Relaxed structures from a DFT study of the reaction O-H* + Mo(NtBu)2(NMe2)2 → O-Mo(NtBu)2(NMe2)* + HNMe2 (first ligand exchange) on hydroxylated monoclinic HfO2(-111), with 2.3 terminal OH and 2.3 bridging OH per nm²

They can include metastable forms and reference structures, such as a clean host or a free molecule. Learned potentials proposed many of the starting structures, and made any amorphous part.

A slab (C12H42Hf36MoN4O78), relaxed in r2SCAN+rVV10 with the first 45 atoms held:
173
Lattice="11.8704 0 0 -4.9449 11.0328 0 0 0 30" pbc="T T F"
H 5.751 0.775 6.004
H 0.148 4.439 6
H 6.411 8.122 6.001
O 6.536 0.742 6.556
O 0.933 4.409 6.553
O 7.196 8.091 6.554
H 7.313 2.317 6.789
H 1.708 5.995 6.787
H -3.897 9.674 6.787
O 7.827 3.063 7.194
O 2.221 6.74 7.193
O -3.384 10.418 7.194
O 10.59 0.437 7.717
O 4.985 4.115 7.717
O -0.62 7.793 7.717
O 4.18 0.523 7.891
O -1.425 4.201 7.891
O 4.84 7.878 7.891
O 1.743 1.992 8.309
Hf 9.5 2.307 8.263
O 8.008 5.67 8.308
Hf 3.895 5.984 8.263
O 2.403 9.348 8.307
Hf -1.71 9.662 8.263
Hf 6.26 0.164 8.485
O 8.253 0.694 8.528
Hf 3.756 2.563 8.468
Hf 0.655 3.841 8.484
O 2.648 4.372 8.528
Hf -1.849 6.241 8.467
Hf 6.92 7.519 8.484
O -2.957 8.05 8.527
Hf 4.416 9.918 8.467
Hf 0.508 0.409 8.787
Hf 6.774 4.087 8.787
Hf 1.168 7.764 8.787
O 5.817 2.115 9.188
O 0.213 5.793 9.187
O 6.478 9.47 9.187
O -0.555 2.245 9.378
O 5.71 5.923 9.378
O 0.105 9.6 9.378
O 8.502 3.201 9.729
O 2.897 6.879 9.728
O -2.708 10.556 9.728
O 3.692 2.783 10.442
O -1.889 6.449 10.437
O 4.374 10.146 10.422
O 6.603 0.176 10.781
O 1.031 3.846 10.814
O 7.286 7.504 10.798
O 0.206 0.303 10.937
O 6.462 3.98 10.946
O 0.858 7.64 10.96
Hf 5.476 1.991 11.307
Hf -0.097 5.649 11.291
Hf 6.158 9.335 11.285
Hf -0.265 2.293 11.534
O 4.88 7.774 11.538
O 4.209 0.405 11.571
O -1.384 4.09 11.567
Hf 5.983 5.963 11.583
Hf 0.383 9.651 11.576
O 9.636 1.697 11.699
O 4.011 5.355 11.696
Hf 2.917 7.193 11.726
O -1.581 9.013 11.724
Hf 8.506 3.505 11.755
Hf -2.687 10.846 11.758
Hf 8.357 0.143 11.947
Hf 2.791 3.77 12.044
Hf -2.851 7.446 11.985
O 2.433 9.194 12.276
O 1.743 1.785 12.355
O 8.024 5.465 12.354
O 7.221 1.969 12.518
O -3.972 9.311 12.518
O 1.647 5.627 12.59
O 5.206 10.35 12.82
O 4.516 2.921 12.89
O -1.075 6.556 12.874
O -0.256 2.655 13.582
O 5.991 6.284 13.594
O 0.394 9.962 13.597
O 3.269 7.305 13.807
O 8.815 3.532 13.924
O 8.046 0.033 14.03
O -2.37 10.917 13.95
O -3.194 7.316 14.07
O 2.397 3.612 14.173
Hf 2.156 9.095 14.411
Hf 1.453 1.679 14.485
Hf 7.694 5.378 14.498
Hf 2.076 5.729 14.715
Hf -3.634 9.265 14.743
Hf 7.571 1.934 14.788
Hf -1.093 6.878 14.81
O 0.898 7.506 14.79
O 6.239 8.757 14.786
Hf 5.163 10.594 14.771
O 5.549 1.37 14.911
Hf 4.475 3.186 14.938
O 0.241 0.087 14.968
O 6.506 3.759 14.989
Hf -1.253 3.486 15.074
O 0.135 5.134 15.136
O 4.106 5.181 15.103
Hf 4.901 7.191 15.139
Hf -0.619 10.764 15.229
O -1.551 8.861 15.315
O 9.663 1.616 15.426
O 3.932 9.144 15.54
O -2.342 5.328 15.555
O 3.102 1.569 15.797
O 0.383 2.629 16.093
O 6.64 6.381 16.126
O 1.227 10.003 16.055
O 3.016 6.822 16.41
H 7.176 7.129 16.498
H 1.718 10.771 16.456
O 7.403 1.25 16.735
O -3.853 8.647 16.697
H 2.603 7.604 16.793
H 0.707 2.245 16.951
H 8.278 1.171 17.127
H 0.296 8.306 17.115
H -2.998 8.576 17.129
H 2.394 3.896 17.181
N 4.412 3.212 17.316
H 6.005 4.576 17.468
H 3.588 5.158 17.455
H -1.349 7.842 17.628
H -3.964 10.609 17.557
N -0.992 10.762 17.593
C 3.33 4.13 17.709
H 6.416 2.889 17.854
C -0.403 8.288 17.946
H 11.451 0.558 17.998
Mo 3.431 1.461 17.992
C 5.654 3.661 17.955
C 0.611 0.295 18.279
N 1.424 1.51 18.316
H 1.551 9.945 18.498
C -0.595 9.686 18.563
H 0 7.644 18.732
H 3.147 4.093 18.789
H 5.482 3.878 19.014
H -2.625 9.167 19.132
H -0.185 2.522 19.193
C 0.739 10.057 19.216
C 0.894 2.39 19.349
H 1.355 3.374 19.319
H -4.369 10.844 19.264
H 5.67 0.054 19.554
N 3.944 1.708 19.643
C -1.711 9.53 19.605
H 0.934 9.403 20.07
H -1.94 10.471 20.097
H 1.035 1.963 20.352
H 6.336 2.694 20.447
H -1.413 8.8 20.363
H 4.234 4.233 20.712
C 4.316 2.068 20.999
H 6.254 1.065 21.126
C 5.843 2.07 21.189
H 2.694 3.509 21.208
C 3.775 3.467 21.336
H 4.121 0.06 21.818
H 2.623 1.006 21.871
C 3.707 1.055 21.979
H 6.068 2.465 22.181
H 4.007 3.695 22.378
H 3.94 1.363 23

A slab (C12H42Hf36MoN4O78), relaxed in r2SCAN+rVV10 with the first 45 atoms held:
173
Lattice="11.8704 0 0 -4.9449 11.0328 0 0 0 30" pbc="T T F"
H 5.751 0.775 6.004
H 0.148 4.439 6
H 6.411 8.122 6.001
O 6.536 0.742 6.556
O 0.933 4.409 6.553
O 7.196 8.091 6.554
H 7.313 2.317 6.789
H 1.708 5.995 6.787
H -3.897 9.674 6.787
O 7.827 3.063 7.194
O 2.221 6.74 7.193
O -3.384 10.418 7.194
O 10.59 0.437 7.717
O 4.985 4.115 7.717
O -0.62 7.793 7.717
O 4.18 0.523 7.891
O -1.425 4.201 7.891
O 4.84 7.878 7.891
O 1.743 1.992 8.309
Hf 9.5 2.307 8.263
O 8.008 5.67 8.308
Hf 3.895 5.984 8.263
O 2.403 9.348 8.307
Hf -1.71 9.662 8.263
Hf 6.26 0.164 8.485
O 8.253 0.694 8.528
Hf 3.756 2.563 8.468
Hf 0.655 3.841 8.484
O 2.648 4.372 8.528
Hf -1.849 6.241 8.467
Hf 6.92 7.519 8.484
O -2.957 8.05 8.527
Hf 4.416 9.918 8.467
Hf 0.508 0.409 8.787
Hf 6.774 4.087 8.787
Hf 1.168 7.764 8.787
O 5.817 2.115 9.188
O 0.213 5.793 9.187
O 6.478 9.47 9.187
O -0.555 2.245 9.378
O 5.71 5.923 9.378
O 0.105 9.6 9.378
O 8.502 3.201 9.729
O 2.897 6.879 9.728
O -2.708 10.556 9.728
O 3.692 2.784 10.441
O -1.889 6.453 10.439
O 4.376 10.146 10.421
O 6.603 0.176 10.78
O 1.03 3.849 10.814
O 7.29 7.506 10.801
O 0.207 0.302 10.938
O 6.462 3.98 10.946
O 0.857 7.641 10.96
Hf 5.475 1.991 11.307
Hf -0.099 5.651 11.293
Hf 6.161 9.334 11.284
Hf -0.264 2.294 11.535
O 4.881 7.774 11.535
O 4.207 0.405 11.566
O -1.384 4.089 11.564
Hf 5.983 5.963 11.581
Hf 0.383 9.652 11.577
O 9.638 1.693 11.7
O 4.011 5.356 11.697
Hf 2.916 7.195 11.724
O -1.582 9.014 11.73
Hf 8.508 3.5 11.753
Hf -2.687 10.848 11.76
Hf 8.356 0.14 11.944
Hf 2.79 3.772 12.042
Hf -2.851 7.447 11.994
O 8.025 5.463 12.35
O 2.434 9.193 12.274
O 1.742 1.789 12.353
O 7.222 1.967 12.515
O -3.973 9.312 12.53
O 1.646 5.63 12.588
O 5.207 10.34 12.82
O 4.516 2.922 12.888
O -1.083 6.55 12.882
O -0.255 2.658 13.584
O 5.994 6.288 13.592
O 0.404 9.975 13.593
O 3.273 7.307 13.805
O 8.82 3.526 13.918
O 8.049 0.033 14.027
O -2.368 10.937 13.951
O -3.207 7.31 14.083
O 2.398 3.619 14.168
Hf 2.153 9.097 14.411
Hf 1.456 1.686 14.487
Hf 7.702 5.365 14.484
Hf 2.073 5.73 14.714
Hf 7.573 1.93 14.787
Hf -1.096 6.88 14.82
O 0.896 7.505 14.774
O 6.241 8.758 14.832
Hf -3.61 9.27 14.75
Hf 5.164 10.597 14.767
O 5.555 1.371 14.909
Hf 4.478 3.189 14.936
O 0.244 0.086 14.965
O 6.509 3.755 14.978
Hf -1.25 3.487 15.078
O 0.138 5.137 15.147
O 4.108 5.183 15.106
Hf 4.897 7.189 15.129
Hf -0.618 10.773 15.23
O -1.55 8.87 15.251
O 9.667 1.614 15.426
O 3.929 9.147 15.541
O -2.344 5.317 15.552
O 3.113 1.595 15.793
O 0.386 2.628 16.095
O 6.65 6.357 16.127
O 1.219 9.991 16.057
O 3.009 6.824 16.407
H 7.248 7.045 16.485
H 1.712 10.754 16.464
O 7.407 1.239 16.731
O -3.761 8.733 16.737
H 2.59 7.604 16.788
H 0.751 2.313 16.964
H 8.282 1.162 17.123
H 0.186 8.241 17.103
H 7.229 8.89 17.09
H 2.45 3.937 17.211
N 4.46 3.223 17.314
H 6.07 4.569 17.457
H 3.662 5.178 17.478
H -1.554 7.977 17.483
H -3.875 10.703 17.568
N -1 10.774 17.572
C 3.395 4.152 17.728
H 6.463 2.877 17.845
H 11.503 0.652 17.93
C 5.711 3.659 17.947
C -0.579 8.268 17.877
Mo 3.475 1.48 17.995
C 0.646 0.383 18.266
N 1.472 1.584 18.34
C -0.674 9.66 18.527
H 1.48 9.84 18.482
H -0.3 7.566 18.667
H 3.224 4.108 18.811
H 5.544 3.879 19.006
H -2.712 9.198 19.037
H -0.118 2.596 19.248
C 0.669 9.942 19.203
H -4.384 10.932 19.249
C 0.959 2.444 19.396
H 1.436 3.421 19.39
C -1.814 9.543 19.549
N 4.019 1.697 19.638
H 0.693 10.95 19.603
H 0.832 9.232 20.017
H -2.023 10.49 20.039
H -1.549 8.807 20.313
H 1.099 1.989 20.387
H 6.419 2.712 20.429
H 4.312 4.187 20.761
H 6.38 1.038 20.99
C 4.425 2.019 20.993
C 5.956 2.029 21.138
H 2.798 3.436 21.295
C 3.883 3.402 21.383
H -0.697 11.013 21.738
H 2.76 0.93 21.884
C 3.848 0.97 21.955
H 6.205 2.355 22.15
H 4.15 3.61 22.421
H 4.119 1.238 22.978

A slab (C12H42Hf36MoN4O78), relaxed in r2SCAN+rVV10 with the first 45 atoms held:
173
Lattice="11.8704 0 0 -4.9449 11.0328 0 0 0 30" pbc="T T F"
H 5.751 0.775 6.004
H 0.148 4.439 6
H 6.411 8.122 6.001
O 6.536 0.742 6.556
O 0.933 4.409 6.553
O 7.196 8.091 6.554
H 7.313 2.317 6.789
H 1.708 5.995 6.787
H -3.897 9.674 6.787
O 7.827 3.063 7.194
O 2.221 6.74 7.193
O -3.384 10.418 7.194
O 10.59 0.437 7.717
O 4.985 4.115 7.717
O -0.62 7.793 7.717
O 4.18 0.523 7.891
O -1.425 4.201 7.891
O 4.84 7.878 7.891
O 1.743 1.992 8.309
Hf 9.5 2.307 8.263
O 8.008 5.67 8.308
Hf 3.895 5.984 8.263
O 2.403 9.348 8.307
Hf -1.71 9.662 8.263
Hf 6.26 0.164 8.485
O 8.253 0.694 8.528
Hf 3.756 2.563 8.468
Hf 0.655 3.841 8.484
O 2.648 4.372 8.528
Hf -1.849 6.241 8.467
Hf 6.92 7.519 8.484
O -2.957 8.05 8.527
Hf 4.416 9.918 8.467
Hf 0.508 0.409 8.787
Hf 6.774 4.087 8.787
Hf 1.168 7.764 8.787
O 5.817 2.115 9.188
O 0.213 5.793 9.187
O 6.478 9.47 9.187
O -0.555 2.245 9.378
O 5.71 5.923 9.378
O 0.105 9.6 9.378
O 8.502 3.201 9.729
O 2.897 6.879 9.728
O -2.708 10.556 9.728
O 3.704 2.765 10.427
O -1.899 6.467 10.443
O 4.371 10.141 10.427
O 6.609 0.143 10.798
O 1.01 3.839 10.777
O 7.291 7.517 10.796
O 0.201 0.293 10.947
O 6.474 3.983 10.937
O 0.859 7.659 10.951
Hf 5.498 1.972 11.287
Hf -0.118 5.667 11.303
Hf 6.156 9.33 11.285
Hf -0.265 2.286 11.533
Hf 6 5.967 11.531
O 4.876 7.767 11.543
O 4.226 0.41 11.611
O -1.391 4.093 11.564
Hf 0.375 9.637 11.618
O 9.642 1.67 11.719
O 4.029 5.366 11.688
Hf 2.904 7.183 11.748
O -1.597 9.029 11.692
Hf 8.516 3.495 11.752
Hf -2.686 10.851 11.755
Hf 8.355 0.112 11.974
Hf 2.76 3.81 11.957
Hf -2.838 7.463 12.015
O 1.78 1.799 12.319
O 2.42 9.162 12.347
O 8.042 5.473 12.352
O 7.233 1.954 12.499
O 1.624 5.636 12.508
O -3.978 9.314 12.546
O 4.558 2.995 12.825
O 5.159 10.24 12.849
O -1.058 6.649 12.904
O -0.231 2.679 13.538
O 6.035 6.356 13.543
O 0.32 9.836 13.663
O 8.835 3.517 13.912
O 3.221 7.197 13.897
O -2.331 10.892 13.936
O 2.446 3.692 14.033
O 8.037 0.006 14.07
O -3.16 7.376 14.122
Hf 1.495 1.714 14.441
Hf 7.752 5.377 14.492
Hf 2.116 9.029 14.479
O 0.177 0.18 14.658
Hf -3.594 9.378 14.742
O 5.599 1.405 14.84
Hf 7.599 1.937 14.791
Hf 4.511 3.237 14.773
Hf 2.012 5.605 14.787
Hf 5.137 10.583 14.787
O 6.519 3.787 14.911
O 0.016 5.082 14.875
Hf -1.103 6.885 14.895
Hf -1.242 3.466 15.037
Hf 5.038 7.166 15.049
O 0.928 7.433 15.045
O 6.343 8.827 15.052
Hf -0.617 10.883 15.293
O 9.694 1.564 15.402
O 4.109 5.28 15.384
O 3.258 1.746 15.504
O 3.931 9.005 15.537
O -2.351 5.324 15.576
O -1.646 8.865 15.592
O 6.7 6.333 16.039
O 1.236 10.077 16.041
O 0.435 2.637 16.093
H 0.995 3.373 16.472
H 1.744 10.792 16.485
H 7.311 6.966 16.594
O 1.868 4.813 16.672
O -3.408 10.249 16.661
O 7.398 1.455 16.758
H -4.04 10.903 16.969
H 2.715 4.763 17.124
H 8.238 1.427 17.225
H 1.558 7.26 17.539
N -0.916 10.855 17.632
H 2.4 1.215 17.657
H -0.284 5.229 17.662
H 6.589 9.309 17.74
N 8.011 7.741 17.773
H 3.982 1.911 17.981
H 8.955 5.886 18.05
Mo -2.128 9.017 17.974
C 3.351 1.029 18.145
N -0.904 7.745 18.148
H 5.916 7.703 18.051
C 6.777 8.363 18.245
H 0.852 9.852 18.23
H 5.867 0.585 18.38
H 7.248 5.91 18.512
C 8.183 6.485 18.525
C 0.284 10.733 18.494
C 1.425 7.259 18.619
C -0.327 5.451 18.727
C -0.033 6.935 18.983
H 1.708 8.237 19.009
H -1.305 5.181 19.124
H 2.087 6.51 19.058
H 3.187 0.934 19.221
H 0.43 4.835 19.218
H 6.799 8.545 19.325
H -0.016 10.658 19.543
H 8.458 6.665 19.572
N -2.564 9.53 19.578
H 1.187 0.834 20.16
H 6.905 10.576 20.22
C -0.251 7.236 20.465
H -0.076 8.293 20.667
C -4.107 11.007 20.734
H -1.272 6.988 20.758
C -2.988 9.966 20.89
H 0.438 6.645 21.074
H 3.505 0.451 21.17
H 7.519 8.289 21.202
H 0.513 0.323 21.717
C -3.511 8.77 21.7
C -1.816 10.588 21.664
H -2.726 8.03 21.849
H -0.998 9.877 21.769
H -3.846 9.118 22.68
H -2.158 10.869 22.662

A slab (C12H42Hf36MoN4O78), relaxed in r2SCAN+rVV10 with the first 45 atoms held:
173
Lattice="11.8704 0 0 -4.9449 11.0328 0 0 0 30" pbc="T T F"
H 5.751 0.775 6.004
H 0.148 4.439 6
H 6.411 8.122 6.001
O 6.536 0.742 6.556
O 0.933 4.409 6.553
O 7.196 8.091 6.554
H 7.313 2.317 6.789
H 1.708 5.995 6.787
H -3.897 9.674 6.787
O 7.827 3.063 7.194
O 2.221 6.74 7.193
O -3.384 10.418 7.194
O 10.59 0.437 7.717
O 4.985 4.115 7.717
O -0.62 7.793 7.717
O 4.18 0.523 7.891
O -1.425 4.201 7.891
O 4.84 7.878 7.891
O 1.743 1.992 8.309
Hf 9.5 2.307 8.263
O 8.008 5.67 8.308
Hf 3.895 5.984 8.263
O 2.403 9.348 8.307
Hf -1.71 9.662 8.263
Hf 6.26 0.164 8.485
O 8.253 0.694 8.528
Hf 3.756 2.563 8.468
Hf 0.655 3.841 8.484
O 2.648 4.372 8.528
Hf -1.849 6.241 8.467
Hf 6.92 7.519 8.484
O -2.957 8.05 8.527
Hf 4.416 9.918 8.467
Hf 0.508 0.409 8.787
Hf 6.774 4.087 8.787
Hf 1.168 7.764 8.787
O 5.817 2.116 9.188
O 0.213 5.793 9.187
O 6.478 9.47 9.187
O -0.556 2.245 9.378
O 5.71 5.923 9.378
O 0.104 9.6 9.378
O 8.502 3.201 9.728
O 2.897 6.879 9.728
O -2.708 10.556 9.728
O 3.698 2.789 10.45
O -1.907 6.433 10.429
O 4.353 10.095 10.427
O 6.609 0.149 10.788
O 1.023 3.827 10.808
O 7.262 7.494 10.783
O 0.215 0.308 10.937
O 6.47 3.985 10.947
O 0.865 7.643 10.937
Hf 5.465 1.999 11.331
Hf -0.1 5.648 11.298
Hf 6.154 9.32 11.282
Hf -0.263 2.288 11.53
Hf 0.39 9.628 11.52
O 4.217 0.409 11.595
O -1.384 4.097 11.618
Hf 5.992 5.954 11.605
O 9.618 1.693 11.655
Hf 8.501 3.506 11.741
O 4.026 5.346 11.681
O 4.891 7.763 11.666
O -1.588 9.035 11.659
Hf -2.698 10.847 11.747
Hf 2.916 7.145 11.757
Hf 8.36 0.134 11.947
Hf -2.853 7.473 11.965
Hf 2.795 3.779 12.053
O 2.44 9.118 12.343
O 1.787 1.801 12.378
O 8.023 5.486 12.36
O 7.227 1.967 12.507
O 1.647 5.623 12.529
O -3.987 9.292 12.491
O -1.062 6.698 12.819
O 5.237 10.386 12.807
O 4.548 2.963 12.928
O -0.279 2.531 13.55
O 0.399 9.93 13.538
O 5.927 6.135 13.66
O 8.776 3.53 13.905
O -2.416 10.82 13.88
O 8.025 0.012 14.003
O 3.217 7.151 14.001
O -3.18 7.34 14.071
O 2.479 3.697 14.196
Hf 1.455 1.667 14.488
Hf 7.692 5.35 14.503
Hf 2.125 9.042 14.456
O -0.018 5.068 14.635
Hf 5.175 10.626 14.746
Hf 7.598 1.912 14.78
Hf -1.125 6.883 14.776
O 6.271 8.777 14.802
Hf -3.606 9.274 14.786
O 5.618 1.387 14.884
Hf 1.942 5.618 14.853
O 0.878 7.461 14.946
O 0.266 0.1 15.013
Hf 4.493 3.162 15.037
Hf -1.275 3.491 14.985
Hf -0.601 10.787 15.014
O 6.53 3.748 15.131
Hf 4.977 7.264 15.188
O 9.701 1.593 15.347
O -1.521 8.912 15.394
O 3.923 9.145 15.433
O 3.23 1.536 15.481
O -2.332 5.342 15.551
O 4.043 5.271 15.751
O 0.38 2.732 16.073
O 6.765 6.397 16.092
O 1.086 10.021 16.068
H 1.661 10.751 16.44
H 0.827 3.531 16.456
H 7.306 7.116 16.499
O 7.554 1.059 16.655
O -3.77 8.689 16.745
O 1.418 5.133 16.759
H 8.435 0.976 17.029
H 2.33 7.31 17.088
H -2.901 8.653 17.155
N 4.41 3.137 17.433
N 4.45 7.357 17.427
H 2.997 8.898 17.473
H 2.282 3.131 17.56
H 1.953 5.218 17.563
H 3.037 1.552 17.73
H 8.597 5.032 17.716
C 3.078 7.832 17.687
H 5.315 1.26 17.776
H 6.429 2.616 17.776
Mo 4.632 5.235 17.89
H 5.15 9.299 17.86
C 3.138 2.612 17.968
H 6.374 8.043 18.023
C 5.437 2.309 18.072
C 5.327 8.263 18.184
H 8.193 3.434 18.37
C 8.453 4.461 18.632
H 2.811 7.665 18.733
N 6.13 5.18 18.755
H 8.012 7.114 18.985
H 3.128 2.723 19.053
N 3.355 5.286 19.095
H 5.343 2.354 19.165
H 9.397 4.444 19.183
H 5.109 8.214 19.257
C 7.364 5.103 19.499
H 0.866 4.869 19.936
C 7.801 6.524 19.877
H 1.172 6.609 19.949
H 6.827 3.267 20.528
C 2.9 5.393 20.47
C 1.392 5.67 20.458
H 8.709 6.469 20.479
H 7.028 7.031 20.455
H 3.431 7.493 20.708
C 7.146 4.279 20.774
H 2.537 3.281 20.872
H 4.219 3.79 21.112
H 4.725 6.36 21.121
C 3.176 4.087 21.229
C 3.649 6.532 21.172
H 8.081 4.22 21.336
H 6.39 4.741 21.41
H 1.01 5.732 21.48
H 3.349 6.583 22.221
H 2.971 4.235 22.29

A slab (H12Hf36O78), relaxed in r2SCAN+rVV10 with the first 45 atoms held:
126
Lattice="11.8704 0 0 -4.9449 11.0328 0 0 0 30" pbc="T T F"
H 5.751 0.775 6.004
H 0.148 4.439 6
H 6.411 8.122 6.001
O 6.536 0.742 6.556
O 0.933 4.409 6.553
O 7.196 8.091 6.554
H 7.313 2.317 6.789
H 1.708 5.995 6.787
H -3.897 9.674 6.787
O 7.827 3.063 7.194
O 2.221 6.74 7.193
O -3.384 10.418 7.194
O 10.59 0.437 7.717
O 4.985 4.115 7.717
O -0.62 7.793 7.717
O 4.18 0.523 7.891
O -1.425 4.201 7.891
O 4.84 7.878 7.891
O 1.743 1.992 8.309
Hf 9.5 2.307 8.263
O 8.008 5.67 8.308
Hf 3.895 5.984 8.263
O 2.403 9.348 8.307
Hf -1.71 9.662 8.263
Hf 6.26 0.164 8.485
O 8.253 0.694 8.528
Hf 3.756 2.563 8.468
Hf 0.655 3.841 8.484
O 2.648 4.372 8.528
Hf -1.849 6.241 8.467
Hf 6.92 7.519 8.484
O -2.957 8.05 8.527
Hf 4.416 9.918 8.467
Hf 0.508 0.409 8.787
Hf 6.774 4.087 8.787
Hf 1.168 7.764 8.787
O 5.817 2.116 9.188
O 0.213 5.793 9.187
O 6.478 9.47 9.187
O -0.556 2.245 9.378
O 5.71 5.923 9.378
O 0.104 9.6 9.378
O 8.502 3.201 9.728
O 2.897 6.879 9.728
O -2.708 10.556 9.728
O 3.712 2.78 10.444
O -1.896 6.464 10.426
O 4.353 10.129 10.434
O 6.625 0.169 10.806
O 1.018 3.819 10.801
O 7.272 7.517 10.772
O 0.201 0.308 10.946
O 6.466 3.969 10.949
O 0.865 7.657 10.938
Hf 5.494 1.981 11.299
Hf -0.107 5.652 11.291
Hf 6.153 9.332 11.281
Hf 5.997 5.962 11.538
Hf 0.393 9.642 11.546
O 4.221 0.414 11.569
Hf -0.283 2.288 11.596
O -1.384 4.093 11.553
O 4.876 7.761 11.586
O 9.609 1.681 11.694
Hf 8.521 3.518 11.736
O 4.03 5.334 11.714
O -1.568 9.05 11.708
Hf 2.907 7.156 11.755
Hf -2.703 10.866 11.758
Hf 8.362 0.113 12.009
Hf 2.748 3.778 12.006
Hf -2.845 7.491 11.964
O 8.034 5.505 12.31
O 1.756 1.799 12.373
O 2.42 9.132 12.356
O 1.626 5.62 12.51
O -3.975 9.319 12.492
O 7.239 1.967 12.577
O -1.059 6.663 12.834
O 5.188 10.318 12.834
O 4.534 2.891 12.901
O -0.292 2.586 13.621
O 6.004 6.268 13.558
O 0.426 10.026 13.583
O 8.88 3.606 13.834
O 3.211 7.184 13.924
O -2.384 10.895 13.917
O 2.429 3.669 14.103
O -3.158 7.375 14.052
O 3.043 10.995 14.112
Hf 1.43 1.704 14.52
Hf 7.766 5.407 14.46
Hf 2.158 9.026 14.493
Hf 7.696 2.035 14.739
Hf 4.519 3.227 14.847
O 6.507 3.828 14.805
O -0.04 5.07 14.825
Hf 1.957 5.589 14.82
Hf -1.1 6.906 14.792
O 6.284 8.715 14.76
Hf -3.599 9.296 14.803
Hf 5.165 10.512 14.787
O 0.902 7.457 14.942
O 0.256 0.078 14.998
Hf 5.017 7.126 15.045
Hf -0.587 10.846 15.065
O 9.709 1.44 15.167
O 5.759 1.453 15.208
Hf -1.371 3.477 15.195
O 4.079 5.226 15.425
O -1.517 8.975 15.411
O 3.279 1.657 15.543
O -2.355 5.447 15.57
O 3.92 8.984 15.586
O 0.393 2.699 16.142
O 6.703 6.356 16.098
O 1.052 9.932 16.143
O 8.611 3.069 16.438
H 7.224 7.107 16.489
H 0.907 3.438 16.55
O -3.865 8.657 16.719
H 1.568 10.513 16.709
O 1.726 5.047 16.761
H 8.178 3.819 16.861
H 2.533 5.009 17.281
H -3.073 8.616 17.26

A slab (C10H35Hf36MoN3O78), relaxed in r2SCAN+rVV10 with the first 45 atoms held:
163
Lattice="11.8704 0 0 -4.9449 11.0328 0 0 0 30" pbc="T T F"
H 5.751 0.775 6.004
H 0.148 4.439 6
H 6.411 8.122 6.001
O 6.536 0.742 6.556
O 0.933 4.409 6.553
O 7.196 8.091 6.554
H 7.313 2.317 6.789
H 1.708 5.995 6.787
H -3.897 9.674 6.787
O 7.827 3.063 7.194
O 2.221 6.74 7.193
O -3.384 10.418 7.194
O 10.59 0.437 7.717
O 4.985 4.115 7.717
O -0.62 7.793 7.717
O 4.18 0.523 7.891
O -1.425 4.201 7.891
O 4.84 7.878 7.891
O 1.743 1.992 8.309
Hf 9.5 2.307 8.263
O 8.008 5.67 8.308
Hf 3.895 5.984 8.263
O 2.403 9.348 8.307
Hf -1.71 9.662 8.263
Hf 6.26 0.164 8.485
O 8.253 0.694 8.528
Hf 3.756 2.563 8.468
Hf 0.655 3.841 8.484
O 2.648 4.372 8.528
Hf -1.849 6.241 8.467
Hf 6.92 7.519 8.484
O -2.957 8.05 8.527
Hf 4.416 9.918 8.467
Hf 0.508 0.409 8.787
Hf 6.774 4.087 8.787
Hf 1.168 7.764 8.787
O 5.817 2.115 9.188
O 0.213 5.793 9.187
O 6.478 9.47 9.187
O -0.555 2.245 9.378
O 5.71 5.923 9.378
O 0.105 9.6 9.378
O 8.502 3.201 9.729
O 2.897 6.879 9.728
O -2.708 10.556 9.728
O 3.699 2.76 10.432
O -1.905 6.451 10.439
O 4.361 10.118 10.432
O 6.608 0.147 10.793
O 1.008 3.829 10.788
O 7.284 7.505 10.801
O 0.206 0.295 10.939
O 6.471 3.978 10.936
O 0.864 7.661 10.95
Hf 5.494 1.975 11.29
Hf -0.122 5.666 11.313
Hf 6.153 9.329 11.288
Hf -0.268 2.279 11.532
Hf 5.999 5.959 11.54
O 4.224 0.414 11.617
O -1.386 4.087 11.599
O 4.884 7.77 11.608
Hf 0.383 9.639 11.612
O 9.624 1.678 11.672
Hf 8.512 3.489 11.747
O 4.019 5.363 11.668
Hf 2.9 7.179 11.746
O -1.587 9.032 11.701
Hf -2.682 10.854 11.75
Hf 8.358 0.119 11.974
Hf 2.758 3.803 11.969
Hf -2.819 7.446 12.012
O 1.772 1.791 12.344
O 8.036 5.464 12.357
O 2.427 9.16 12.353
O 7.226 1.947 12.508
O 1.63 5.634 12.507
O -3.968 9.309 12.515
O 4.563 3.007 12.84
O 5.209 10.353 12.835
O -1.06 6.64 12.885
O -0.273 2.563 13.558
O 5.985 6.213 13.572
O 0.353 9.895 13.647
O 8.799 3.499 13.903
O 3.212 7.2 13.902
O 2.425 3.682 14.049
O -2.386 10.892 13.952
O -3.18 7.325 14.118
O 3.097 11.029 14.071
Hf 1.465 1.69 14.482
Hf 7.736 5.347 14.489
Hf 2.103 9.048 14.488
O 6.254 8.75 14.728
Hf -3.645 9.315 14.695
O 5.594 1.418 14.849
Hf 7.592 1.926 14.799
Hf 4.5 3.24 14.793
O 0.005 5.054 14.819
Hf 1.995 5.603 14.784
Hf 5.138 10.564 14.794
Hf -1.097 6.84 14.934
O 0.226 0.101 14.961
Hf -1.264 3.445 15.032
O 6.517 3.78 15.01
Hf 4.992 7.155 15.018
O 0.925 7.436 14.99
Hf -0.634 10.898 15.256
O 9.684 1.564 15.399
O 4.067 5.263 15.409
O -1.566 8.901 15.396
O 3.233 1.746 15.509
O 9.498 5.27 15.557
O 3.929 9.015 15.564
O 0.416 2.686 16.099
O 6.678 6.391 16.111
O 1.206 10.092 16.078
H 0.951 3.437 16.475
H 7.195 7.13 16.488
H 1.732 10.812 16.509
O 1.776 4.925 16.719
O -3.794 8.806 16.691
O 7.436 1.337 16.752
H 8.289 1.292 17.193
H 2.617 4.843 17.179
N -0.927 7.183 17.379
H 0.758 8.487 17.393
N -1.327 10.589 17.427
H 3.918 2.451 17.546
Mo -2.129 8.887 17.52
H 5.477 1.567 17.6
H 1.101 6.787 17.783
H -0.714 5.168 17.927
H -2.391 5.75 17.929
C 0.39 7.606 17.914
C 4.554 1.792 18.136
H 1.844 1.427 18.221
C -1.364 6.02 18.164
C 3.782 0.528 18.549
H 6.529 8.612 18.948
C 2.405 0.975 19.043
H 4.838 2.331 19.044
H 0.304 7.825 18.987
N -2.722 8.692 19.144
H -1.275 6.228 19.235
H 0.654 10.654 19.294
H 1.835 0.133 19.427
H 7.739 6.457 19.555
H 6.955 10.128 19.748
C -0.345 10.896 19.664
H 2.512 1.717 19.84
C 6.89 9.048 19.881
H -0.819 9.981 20.014
C -3.614 8.45 20.251
H 4.705 0.545 20.512
C 8.095 6.94 20.466
H 6.17 8.836 20.674
H -2.831 6.483 20.76
H 7.365 6.766 21.259
H -2.951 10.173 21.407
C -3.061 9.095 21.525
H -2.085 8.674 21.775
H -3.742 8.905 22.357
